Relaxed structures from a DFT study of interstitial H in amorphous In-Ga-Zn oxide (In:Ga:Zn = 5:1:3)

They can include metastable forms and reference structures, such as a clean host or a free molecule. Learned potentials proposed many of the starting structures, and made any amorphous part.

A periodic cell (Ga8HIn40O96Zn24, charge +1), relaxed in HSE06:
169
Lattice="13.0195 0 0 0 13.0195 0 0 0 13.0195" pbc="T T T"
O 5.505 0.56 0.094
O 10.825 10.466 0.068
In 12.861 6.34 0.185
O 0.548 8.464 0.208
In 1.278 1.138 0.284
In 2.75 8.917 0.347
O 9.576 2.32 0.491
O 12.195 0.562 0.566
O 11.1 7.244 0.58
In 8.964 7.294 0.57
O 6.973 7.959 0.641
In 7.912 3.702 0.725
In 3.865 12.392 0.657
In 11.615 2.793 0.767
O 3.964 5.165 0.793
Ga 6.272 9.63 0.932
O 2.524 10.882 0.865
In 2.068 4.239 1.027
O 5.909 3.151 1.143
In 5.166 6.927 1.091
In 11.808 9.106 1.4
Zn 9.078 0.653 1.469
O 0.586 2.775 1.458
Zn 9.357 10.79 1.512
O 4.737 8.971 1.737
O 7.383 10.919 1.706
O 2.393 0.622 2.009
Zn 5.754 1.239 1.967
O 0.628 5.776 2.046
O 9.663 8.948 2.044
Zn 12.119 12.706 2.329
O 11.039 3.795 2.503
O 2.175 8.607 2.521
O 12.719 10.831 2.546
O 10.142 12.368 2.503
Zn 1.632 10.645 2.551
O 7.579 0.712 2.704
In 4.727 4.109 2.651
O 8.873 6.284 2.694
O 4.859 12.524 2.653
O 7.951 3.905 2.77
O 5.587 5.967 2.832
O 2.718 3.588 2.903
Ga 1.617 2.011 3.277
Zn 0.922 7.422 3.299
Ga 9.623 4.527 3.416
O 12.078 8.326 3.41
In 12.569 4.776 3.537
In 6.547 11.681 3.512
O 0.123 0.795 3.56
O 5.412 2.328 3.588
Zn 7.243 5.836 3.658
In 10.076 7.682 3.675
In 3.875 9.13 3.657
Zn 3.263 12.743 3.818
In 7.511 2.268 4.071
O 2.668 10.922 4.19
O 10.851 5.718 4.347
Zn 9.583 12.232 4.328
O 5.618 10.069 4.408
O 0.626 3.293 4.453
In 12.382 10.193 4.547
O 2.79 1.352 4.812
O 0.88 6.213 4.833
O 9.143 3.383 4.91
O 4.156 4.437 5.02
In 2.145 4.566 5.076
O 4.259 7.66 5.129
O 7.781 12.319 5.096
O 10.443 10.652 5.179
Ga 12.777 0.626 5.303
O 10.86 0.597 5.518
In 4.607 2.409 5.506
O 9.193 7.888 5.53
O 6.935 5.589 5.561
O 0.821 9.184 5.554
O 0.02 11.886 5.843
Zn 4.976 5.981 5.903
O 6.672 2.411 5.956
Zn 10.311 2.371 6.07
In 5.29 9.072 6.237
Zn 10.754 5.746 6.269
Zn 0.584 7.475 6.374
In 1.899 10.703 6.449
O 11.436 3.929 6.653
In 7.765 3.982 6.732
Zn 7.941 6.909 6.704
O 0.401 1.597 6.755
O 3.207 12.282 6.805
In 10.889 11.957 6.852
Ga 7.336 12.086 6.88
In 10.235 8.793 7.006
O 1.493 4.397 7.087
O 11.698 7.217 7.179
In 2.341 1.009 7.254
Ga 0.021 3.354 7.288
O 3.559 9.622 7.349
O 6.277 10.63 7.268
O 3.856 2.359 7.421
O 9.147 5.425 7.403
O 6.398 7.779 7.439
O 11.54 10.154 7.624
O 9.198 2.527 7.673
O 6.345 0.288 7.823
O 4.497 5.459 7.845
O 8.964 11.897 7.797
Zn 4.504 11.368 7.925
O 1.323 7.545 8.201
Zn 7.633 1.645 8.383
O 8.889 8.448 8.547
O 6.8 3.505 8.689
In 10.335 4.052 8.689
In 2.17 5.583 8.675
Zn 7.045 9.358 8.676
O 1.421 10.683 8.706
O 11.747 12.797 8.656
In 4.692 3.575 8.928
O 12.269 3.111 8.987
In 5.411 6.872 9.149
In 12.326 7.138 9.216
In 2.833 8.823 9.211
O 1.68 0.723 9.323
In 12.419 10.725 9.336
H 10.981 12.812 9.258
O 5.106 8.895 9.603
Zn 5.662 0.254 9.674
Ga 8.638 11.801 9.687
O 0.35 5.521 9.764
O 4.356 11.791 9.837
In 12.676 1.31 9.868
O 2.813 3.964 9.934
O 10.461 6.08 9.88
O 7.327 6.343 9.872
O 3.373 6.816 9.902
Ga 8.948 7.233 9.941
O 7.905 0.486 10.046
O 7.303 10.668 10.094
O 4.734 1.832 10.315
O 12.104 8.863 10.391
O 10.267 11.218 10.388
In 2.241 11.778 10.405
O 9.385 3.592 10.486
In 7.366 4.409 10.58
In 2.647 2.007 10.758
Zn 5.458 10.353 10.8
O 10.933 0.948 10.962
O 5.264 4.578 11.024
Zn 0.311 4.172 11.086
O 2.365 9.7 11.123
O 0.048 11.539 11.18
Zn 10.318 9.494 11.352
In 9.016 1.615 11.454
O 0.614 2.252 11.481
Zn 10.225 5.03 11.632
O 9.141 8.069 11.563
In 3.501 5.625 11.665
Zn 0.467 9.579 11.66
O 7.284 2.768 11.908
O 2.591 0.077 12.011
In 11.207 12.286 12.137
In 5.167 2.622 12.29
O 1.482 5.347 12.344
O 11.853 4.475 12.48
O 3.953 7.516 12.539
O 3.072 2.711 12.737
O 8.574 5.358 12.679
O 5.607 10.82 12.674
O 8.813 12.776 12.739
Zn 6.971 12.257 12.877

A periodic cell (Ga8HIn40O96Zn24, charge +1), relaxed in r2SCAN:
169
Lattice="13.0195 0 0 0 13.0195 0 0 0 13.0195" pbc="T T T"
O 5.498 0.565 0.103
O 10.807 10.474 0.128
In 12.848 6.337 0.154
O 0.537 8.454 0.215
In 1.271 1.121 0.282
In 2.741 8.929 0.337
O 11.071 7.25 0.523
O 12.206 0.537 0.637
O 9.535 2.319 0.58
In 8.928 7.287 0.59
In 11.61 2.75 0.744
O 6.941 7.963 0.65
In 3.863 12.368 0.654
In 7.875 3.693 0.754
O 3.95 5.153 0.806
Ga 6.247 9.637 0.928
O 2.465 10.899 0.876
In 2.047 4.253 1.03
In 5.134 6.919 1.095
O 5.883 3.133 1.159
In 11.809 9.085 1.423
Zn 9.048 0.608 1.468
O 0.585 2.771 1.473
Zn 9.345 10.76 1.56
O 4.696 8.991 1.714
O 7.377 10.929 1.677
O 2.408 0.652 2.035
Zn 5.727 1.228 1.982
O 0.619 5.785 2.038
O 9.639 8.923 2.062
Zn 12.091 12.671 2.363
O 11.025 3.797 2.483
O 2.148 8.609 2.524
O 10.108 12.35 2.533
Zn 1.611 10.651 2.574
O 12.698 10.809 2.563
O 7.551 0.671 2.707
In 4.722 4.097 2.689
O 8.854 6.264 2.665
O 4.843 12.514 2.659
O 7.91 3.882 2.813
O 2.7 3.606 2.937
O 5.571 5.972 2.852
Ga 1.577 2.02 3.254
Zn 0.923 7.419 3.324
Ga 9.605 4.502 3.411
O 12.06 8.286 3.43
O 0.115 0.781 3.545
In 12.546 4.782 3.535
In 6.559 11.695 3.513
O 5.426 2.296 3.631
Zn 7.238 5.827 3.653
In 10.039 7.668 3.703
In 3.856 9.14 3.653
Zn 3.243 12.762 3.815
In 7.53 2.202 4.118
O 2.668 10.936 4.195
O 10.804 5.708 4.359
O 5.643 10.05 4.386
Zn 9.597 12.244 4.389
O 0.587 3.268 4.452
In 12.366 10.162 4.567
O 0.846 6.186 4.844
O 2.771 1.352 4.861
O 9.155 3.364 4.927
O 4.172 4.399 5.059
In 2.138 4.535 5.059
O 4.255 7.626 5.094
O 7.774 12.367 5.131
O 10.439 10.655 5.225
Ga 12.78 0.644 5.289
O 10.858 0.605 5.51
O 9.114 7.943 5.534
O 0.867 9.141 5.487
In 4.618 2.371 5.553
O 6.928 5.605 5.551
O 0.059 11.888 5.801
Zn 4.966 5.974 5.905
O 6.708 2.373 6.037
Zn 10.364 2.388 6.084
In 5.309 9.029 6.203
Zn 10.761 5.783 6.278
Zn 0.515 7.482 6.359
In 1.876 10.682 6.449
In 7.799 4.029 6.703
O 11.459 3.97 6.667
Zn 7.935 6.93 6.72
O 0.379 1.6 6.755
O 3.229 12.242 6.814
Ga 7.376 12.004 6.905
In 11.021 11.989 6.915
In 10.153 8.934 6.984
O 1.555 4.315 7.1
O 11.639 7.276 7.148
In 2.318 0.978 7.231
Ga 0.026 3.351 7.323
O 3.538 9.531 7.324
O 6.237 10.612 7.272
O 9.152 5.476 7.411
O 3.977 2.189 7.52
O 6.393 7.772 7.451
O 11.664 10.092 7.587
O 9.238 2.567 7.675
O 9.015 11.598 7.718
O 4.473 5.479 7.834
O 6.489 0.234 7.94
Zn 4.443 11.215 7.923
Zn 7.568 1.747 8.233
O 1.274 7.549 8.174
O 8.855 8.55 8.598
O 6.807 3.542 8.689
In 10.359 4.111 8.711
In 2.134 5.611 8.656
Zn 7.014 9.41 8.739
O 1.413 10.636 8.727
O 11.798 12.749 8.66
In 4.684 3.63 8.936
O 12.268 3.1 9.021
H 9.588 0.805 9.246
In 5.39 6.912 9.159
In 12.29 7.189 9.189
In 2.756 8.842 9.217
Zn 5.208 0.353 9.323
O 1.699 0.715 9.309
In 12.347 10.802 9.37
O 5.165 8.958 9.622
Ga 8.818 11.651 9.609
O 8.739 0.576 9.667
O 0.285 5.518 9.722
In 12.601 1.212 9.827
O 4.264 11.765 9.795
O 2.801 4.021 9.942
O 10.434 6.127 9.899
O 7.311 6.366 9.865
O 3.351 6.86 9.887
Ga 8.917 7.28 9.947
O 7.28 10.873 10.095
O 4.684 1.868 10.3
O 12.109 8.869 10.432
In 2.18 11.79 10.423
O 9.394 3.628 10.508
O 10.337 11.108 10.469
In 7.371 4.437 10.614
In 2.583 2.048 10.745
Zn 5.439 10.437 10.805
Zn 0.233 4.136 11.025
O 5.262 4.578 11.032
O 11.035 1.094 11.223
O 2.371 9.701 11.166
O 0.074 11.547 11.247
In 9.08 1.684 11.531
O 0.581 2.228 11.46
Zn 10.384 9.405 11.455
O 9.076 8.088 11.59
Zn 10.212 5.08 11.655
In 3.47 5.613 11.65
Zn 0.465 9.585 11.675
O 7.269 2.714 11.884
O 2.615 0.091 12.015
In 11.22 12.284 12.165
In 5.142 2.596 12.295
O 1.448 5.32 12.306
O 11.826 4.461 12.471
O 3.941 7.505 12.52
O 3.051 2.727 12.735
O 8.513 5.343 12.661
O 5.557 10.842 12.682
O 8.753 12.828 12.675
Zn 6.948 12.256 12.857

A periodic cell (Ga8HIn40O96Zn24, charge +1), relaxed in HSE06:
169
Lattice="13.0195 0 0 0 13.0195 0 0 0 13.0195" pbc="T T T"
O 5.463 0.564 0.115
O 10.81 10.481 0.127
In 12.852 6.337 0.174
O 0.541 8.455 0.223
In 1.245 1.135 0.268
In 2.746 8.925 0.343
O 11.084 7.261 0.521
O 12.198 0.545 0.629
O 9.546 2.332 0.573
In 8.943 7.284 0.586
In 7.878 3.694 0.736
O 6.958 7.951 0.666
In 3.816 12.424 0.693
In 11.606 2.772 0.763
O 3.951 5.157 0.79
Ga 6.265 9.628 0.942
O 2.513 10.884 0.885
In 2.053 4.242 1.017
O 5.893 3.136 1.139
In 5.143 6.924 1.091
O 0.58 2.78 1.444
In 11.809 9.093 1.417
Zn 9.045 0.618 1.478
Zn 9.351 10.763 1.579
O 4.721 8.972 1.729
O 7.377 10.917 1.721
O 2.39 0.641 2.002
Zn 5.739 1.236 1.989
O 0.616 5.78 2.041
O 9.655 8.92 2.061
Zn 12.1 12.687 2.366
O 11.037 3.798 2.501
O 2.165 8.601 2.522
O 10.11 12.36 2.541
In 4.713 4.103 2.649
Zn 1.616 10.634 2.564
O 12.704 10.816 2.565
O 7.556 0.7 2.729
O 8.871 6.276 2.685
O 4.849 12.535 2.683
O 7.931 3.901 2.786
O 5.568 5.958 2.829
O 2.712 3.587 2.898
Ga 1.609 2.014 3.263
Zn 0.921 7.418 3.312
Ga 9.616 4.521 3.406
O 12.065 8.305 3.419
In 12.557 4.783 3.535
In 6.546 11.687 3.528
O 0.129 0.795 3.558
O 5.426 2.345 3.618
Zn 7.233 5.829 3.634
In 3.863 9.136 3.649
In 10.06 7.674 3.699
Zn 3.252 12.736 3.849
In 7.515 2.254 4.097
O 2.668 10.915 4.193
O 0.617 3.291 4.435
O 10.828 5.714 4.354
O 5.622 10.058 4.402
Zn 9.598 12.243 4.4
In 12.37 10.177 4.561
O 2.793 1.353 4.831
O 0.854 6.2 4.844
O 9.141 3.382 4.914
O 4.136 4.418 5.055
In 2.123 4.557 5.088
O 4.255 7.641 5.095
O 7.766 12.328 5.131
O 10.463 10.669 5.228
Ga 12.79 0.639 5.3
O 10.873 0.608 5.529
In 4.603 2.403 5.528
O 6.928 5.603 5.54
O 9.163 7.937 5.538
O 0.835 9.162 5.523
O 0.061 11.889 5.806
Zn 4.963 5.977 5.9
O 6.692 2.394 6.013
Zn 10.344 2.393 6.071
In 5.288 9.036 6.211
Zn 10.761 5.776 6.276
Zn 0.526 7.485 6.375
In 1.858 10.68 6.474
O 0.416 1.618 6.739
In 7.788 4.034 6.692
O 11.45 3.96 6.666
Zn 7.934 6.935 6.691
O 3.199 12.241 6.818
Ga 7.367 11.998 6.908
In 11.019 11.984 6.92
In 10.178 8.896 7.011
O 1.515 4.358 7.111
O 11.649 7.258 7.174
In 2.327 0.979 7.259
Ga 0.016 3.351 7.326
O 3.525 9.531 7.338
O 6.226 10.612 7.268
O 9.143 5.463 7.401
O 6.384 7.768 7.427
O 3.941 2.237 7.479
O 11.632 10.099 7.611
O 9.213 2.569 7.661
O 9.013 11.639 7.721
O 4.484 5.475 7.841
O 6.469 0.229 7.937
Zn 4.429 11.217 7.924
Zn 7.538 1.751 8.208
O 1.281 7.537 8.198
O 8.849 8.518 8.588
O 11.839 12.738 8.646
O 6.784 3.541 8.674
In 10.337 4.095 8.699
In 2.126 5.604 8.684
Zn 7.014 9.405 8.724
O 1.414 10.632 8.74
In 4.669 3.622 8.927
O 12.238 3.085 9.005
In 5.399 6.903 9.139
H 9.542 0.834 9.241
In 12.292 7.169 9.203
In 2.759 8.827 9.223
O 1.702 0.714 9.318
Zn 5.245 0.316 9.386
In 12.356 10.802 9.371
O 5.18 8.932 9.617
Ga 8.822 11.667 9.606
O 8.713 0.588 9.68
O 0.286 5.513 9.741
In 12.593 1.215 9.818
O 4.261 11.745 9.804
O 2.802 4.006 9.935
O 10.428 6.111 9.886
O 7.304 6.345 9.872
O 3.365 6.847 9.89
Ga 8.911 7.26 9.947
O 7.285 10.879 10.064
O 4.682 1.861 10.295
O 12.109 8.859 10.415
In 2.18 11.778 10.434
O 9.38 3.62 10.496
O 10.335 11.116 10.469
In 7.355 4.411 10.589
In 2.584 2.04 10.745
Zn 5.46 10.409 10.806
O 5.257 4.559 11.036
Zn 0.242 4.143 11.057
O 11.024 1.059 11.2
O 2.372 9.687 11.156
O 0.074 11.523 11.246
O 0.58 2.226 11.439
Zn 10.383 9.41 11.447
In 9.086 1.677 11.541
Zn 10.208 5.067 11.643
O 9.09 8.074 11.583
In 3.482 5.619 11.656
Zn 0.469 9.555 11.659
O 7.275 2.715 11.878
O 2.582 0.087 12.019
In 11.245 12.274 12.159
In 5.143 2.599 12.287
O 1.457 5.333 12.32
O 11.824 4.471 12.485
O 3.935 7.503 12.537
O 3.056 2.727 12.716
O 8.534 5.343 12.68
O 5.609 10.81 12.677
O 8.721 12.852 12.691
Zn 6.925 12.259 12.875

A periodic cell (Ga8HIn40O96Zn24, charge +1), relaxed in r2SCAN:
169
Lattice="13.0195 0 0 0 13.0195 0 0 0 13.0195" pbc="T T T"
O 10.838 10.468 0.033
O 5.516 0.574 0.082
In 12.844 6.334 0.142
O 0.536 8.466 0.2
In 1.307 1.159 0.296
In 2.75 8.919 0.327
O 9.531 2.319 0.533
In 8.955 7.319 0.542
O 12.225 0.557 0.644
O 11.087 7.251 0.555
O 6.961 7.973 0.595
In 3.893 12.346 0.64
In 11.599 2.763 0.738
In 7.886 3.726 0.751
O 3.944 5.162 0.792
Ga 6.258 9.637 0.912
O 2.471 10.892 0.859
In 2.041 4.265 1.039
In 5.163 6.91 1.056
O 5.876 3.161 1.165
In 11.81 9.102 1.416
Zn 9.074 0.648 1.494
O 0.57 2.787 1.482
Zn 9.349 10.801 1.486
O 4.714 8.974 1.695
O 7.38 10.928 1.661
O 2.394 0.649 2.046
Zn 5.724 1.25 1.957
O 0.612 5.795 2.03
O 9.658 8.965 2.029
Zn 12.112 12.69 2.384
O 11.022 3.786 2.483
O 2.163 8.606 2.516
O 10.132 12.351 2.531
O 8.859 6.267 2.647
Zn 1.619 10.636 2.559
O 12.705 10.817 2.572
O 4.851 12.514 2.629
O 7.545 0.681 2.683
In 4.716 4.115 2.696
O 7.919 3.886 2.811
O 5.599 5.981 2.82
O 2.69 3.613 2.935
Ga 1.58 2.017 3.287
Zn 0.92 7.427 3.314
Ga 9.609 4.491 3.422
O 12.062 8.309 3.436
In 12.557 4.768 3.522
In 6.571 11.706 3.486
O 0.103 0.785 3.587
O 5.402 2.29 3.608
In 3.894 9.11 3.634
Zn 7.251 5.834 3.66
In 10.051 7.659 3.66
Zn 3.262 12.777 3.788
In 7.511 2.206 4.102
O 2.706 10.931 4.162
O 10.817 5.693 4.352
O 5.665 10.057 4.358
Zn 9.622 12.22 4.383
O 0.59 3.273 4.477
In 12.378 10.175 4.597
O 2.756 1.349 4.832
O 0.863 6.198 4.829
O 9.158 3.331 4.924
O 4.178 4.421 5.02
In 2.145 4.545 5.068
O 4.3 7.632 5.094
O 7.794 12.383 5.089
Ga 12.791 0.593 5.335
O 10.434 10.644 5.269
In 4.599 2.374 5.533
O 9.119 7.895 5.494
O 0.891 9.144 5.495
O 10.87 0.554 5.562
O 6.941 5.581 5.555
Zn 4.983 5.969 5.907
O 0.091 11.854 5.854
O 6.674 2.376 5.997
Zn 10.323 2.333 6.098
In 5.369 9.048 6.189
Zn 10.768 5.72 6.272
In 2.023 10.687 6.327
Zn 0.566 7.469 6.359
O 11.436 3.903 6.683
In 7.777 3.977 6.726
Zn 7.955 6.89 6.725
O 3.316 12.285 6.747
O 0.385 1.558 6.801
In 10.211 8.829 6.931
Ga 7.329 12.104 6.855
In 10.922 11.976 6.992
O 1.491 4.376 7.086
O 11.681 7.218 7.13
In 2.345 0.956 7.263
Ga 0.027 3.324 7.322
O 3.637 9.596 7.285
O 6.327 10.612 7.256
O 3.84 2.349 7.447
O 9.161 5.421 7.408
O 6.415 7.759 7.455
O 11.6 10.085 7.614
O 9.194 2.497 7.692
O 6.318 0.27 7.832
O 4.477 5.467 7.825
O 8.928 11.909 7.817
Zn 4.551 11.354 7.916
O 1.287 7.581 8.191
Zn 7.576 1.667 8.354
O 8.904 8.478 8.527
O 6.798 3.527 8.69
In 10.347 4.033 8.706
In 2.139 5.603 8.655
Zn 7.057 9.344 8.678
O 1.644 10.677 8.658
O 11.785 12.565 8.796
In 4.68 3.595 8.929
O 12.279 3.054 9.028
In 5.403 6.862 9.162
In 12.294 7.154 9.188
In 2.872 8.838 9.184
In 12.691 10.666 9.21
O 1.697 0.667 9.323
O 5.108 8.903 9.602
Zn 5.637 0.29 9.7
O 0.298 5.501 9.726
Ga 8.475 11.875 9.656
In 12.59 1.165 9.834
O 4.397 11.789 9.831
H 10.759 11.899 9.765
O 2.788 3.995 9.941
O 10.453 6.103 9.896
O 7.337 6.377 9.875
O 3.348 6.832 9.882
Ga 8.953 7.274 9.933
O 7.786 0.535 10.081
O 7.291 10.626 10.136
O 4.702 1.858 10.318
O 12.123 8.916 10.366
O 10.146 11.376 10.398
In 2.311 11.795 10.439
O 9.377 3.594 10.499
In 7.369 4.44 10.597
In 2.598 2.023 10.733
Zn 5.444 10.342 10.816
Zn 0.247 4.107 11.019
O 5.255 4.619 10.996
O 10.942 1.044 11.142
O 2.369 9.709 11.138
O 0.049 11.532 11.175
Zn 10.429 9.491 11.331
In 8.982 1.621 11.483
O 0.574 2.188 11.455
O 9.149 8.149 11.539
Zn 10.212 5.037 11.635
In 3.458 5.612 11.643
Zn 0.462 9.642 11.71
O 7.256 2.791 11.926
O 2.637 0.091 12.032
In 11.245 12.336 12.223
In 5.136 2.633 12.298
O 1.443 5.316 12.303
O 11.835 4.455 12.455
O 3.952 7.511 12.496
O 3.032 2.727 12.736
O 8.542 5.374 12.651
O 5.556 10.848 12.679
O 8.816 12.756 12.765
Zn 6.97 12.27 12.888

A periodic cell (Ga8HIn40O96Zn24, charge +1), relaxed in HSE06:
169
Lattice="13.0195 0 0 0 13.0195 0 0 0 13.0195" pbc="T T T"
O 10.843 10.476 0.032
O 5.484 0.573 0.097
In 12.846 6.334 0.163
O 0.541 8.468 0.212
In 1.292 1.174 0.285
In 2.754 8.916 0.337
O 9.542 2.327 0.53
In 8.966 7.315 0.54
O 11.097 7.266 0.542
O 12.227 0.561 0.64
O 6.973 7.962 0.611
In 11.595 2.781 0.75
In 7.89 3.723 0.733
In 3.855 12.391 0.674
O 3.941 5.168 0.781
Ga 6.27 9.629 0.917
O 2.515 10.876 0.875
In 2.045 4.258 1.026
O 5.884 3.166 1.142
In 5.169 6.914 1.056
In 11.809 9.108 1.412
Zn 9.068 0.652 1.502
O 0.566 2.796 1.452
Zn 9.352 10.804 1.505
O 4.735 8.956 1.706
O 7.379 10.914 1.694
O 2.388 0.64 2.019
Zn 5.734 1.256 1.965
O 0.61 5.791 2.035
O 9.673 8.961 2.029
Zn 12.123 12.703 2.388
O 11.035 3.792 2.491
O 2.179 8.598 2.52
O 10.137 12.358 2.539
Zn 1.624 10.618 2.557
O 12.71 10.82 2.577
O 4.858 12.527 2.648
O 7.549 0.707 2.706
In 4.706 4.117 2.658
O 8.876 6.278 2.669
O 7.938 3.905 2.782
O 5.595 5.965 2.801
O 2.7 3.599 2.899
Ga 1.61 2.015 3.293
Zn 0.918 7.426 3.309
Ga 9.621 4.508 3.414
O 12.065 8.323 3.425
In 12.566 4.769 3.522
In 6.561 11.696 3.495
O 0.123 0.795 3.6
O 5.4 2.335 3.593
Zn 7.245 5.833 3.643
In 3.903 9.106 3.629
In 10.068 7.665 3.66
Zn 3.269 12.759 3.809
In 7.497 2.259 4.078
O 2.706 10.915 4.169
O 10.84 5.698 4.348
O 5.647 10.062 4.37
Zn 9.624 12.216 4.392
O 0.617 3.294 4.458
In 12.376 10.187 4.592
O 2.785 1.353 4.809
O 0.871 6.208 4.834
O 9.15 3.347 4.905
O 4.143 4.435 5.021
In 2.13 4.562 5.095
O 4.303 7.644 5.091
O 7.788 12.334 5.085
Ga 12.801 0.589 5.345
O 10.458 10.656 5.277
In 4.59 2.404 5.512
O 6.943 5.581 5.548
O 9.167 7.894 5.502
O 0.858 9.161 5.525
O 10.886 0.559 5.582
Zn 4.983 5.97 5.9
O 0.095 11.853 5.853
O 6.659 2.405 5.965
Zn 10.313 2.346 6.079
In 5.346 9.055 6.193
Zn 10.767 5.72 6.271
In 2.01 10.687 6.329
Zn 0.572 7.473 6.375
O 11.436 3.903 6.682
In 7.766 3.978 6.721
Zn 7.957 6.897 6.703
O 0.422 1.575 6.784
O 3.281 12.284 6.76
Ga 7.323 12.095 6.852
In 10.228 8.809 6.96
In 10.918 11.978 7
O 1.471 4.394 7.102
O 11.686 7.211 7.157
O 6.306 10.616 7.249
In 2.356 0.962 7.291
Ga 0.021 3.322 7.328
O 3.615 9.592 7.286
O 3.841 2.355 7.428
O 9.152 5.408 7.399
O 6.408 7.764 7.435
O 11.562 10.099 7.65
O 9.179 2.511 7.671
O 6.333 0.275 7.827
O 4.495 5.463 7.833
O 8.924 11.919 7.811
Zn 4.525 11.338 7.918
O 1.295 7.565 8.213
Zn 7.586 1.667 8.367
O 8.893 8.445 8.518
O 6.781 3.522 8.681
In 10.329 4.022 8.693
In 2.129 5.595 8.682
Zn 7.057 9.345 8.656
O 1.638 10.667 8.678
O 11.8 12.568 8.793
In 4.669 3.592 8.924
O 12.248 3.036 9.012
In 5.407 6.866 9.141
In 12.292 7.137 9.201
In 2.869 8.828 9.191
In 12.691 10.671 9.211
O 1.697 0.669 9.333
O 5.096 8.891 9.593
Ga 8.477 11.882 9.648
Zn 5.62 0.289 9.675
O 0.292 5.493 9.737
In 12.581 1.169 9.833
O 4.386 11.784 9.831
H 10.752 11.891 9.779
O 2.789 3.981 9.932
O 10.445 6.094 9.886
O 7.322 6.361 9.885
O 3.36 6.816 9.884
Ga 8.942 7.257 9.936
O 7.804 0.539 10.079
O 7.291 10.632 10.103
O 4.693 1.855 10.314
O 12.127 8.906 10.354
O 10.14 11.376 10.398
In 2.308 11.785 10.448
O 9.364 3.588 10.484
In 7.353 4.417 10.575
In 2.597 2.019 10.736
Zn 5.456 10.338 10.806
Zn 0.254 4.116 11.048
O 5.248 4.591 11.011
O 10.938 1.016 11.14
O 2.372 9.702 11.136
O 0.044 11.511 11.174
Zn 10.431 9.487 11.333
O 0.574 2.189 11.439
In 8.987 1.609 11.493
O 9.155 8.137 11.534
Zn 10.206 5.024 11.623
In 3.471 5.618 11.649
Zn 0.469 9.611 11.693
O 7.263 2.788 11.918
O 2.607 0.083 12.037
In 11.275 12.328 12.223
In 5.138 2.63 12.289
O 1.45 5.331 12.315
O 11.832 4.465 12.467
O 3.945 7.509 12.516
O 3.035 2.724 12.721
O 8.561 5.373 12.671
O 5.591 10.825 12.674
O 8.785 12.775 12.778
Zn 6.947 12.268 12.902
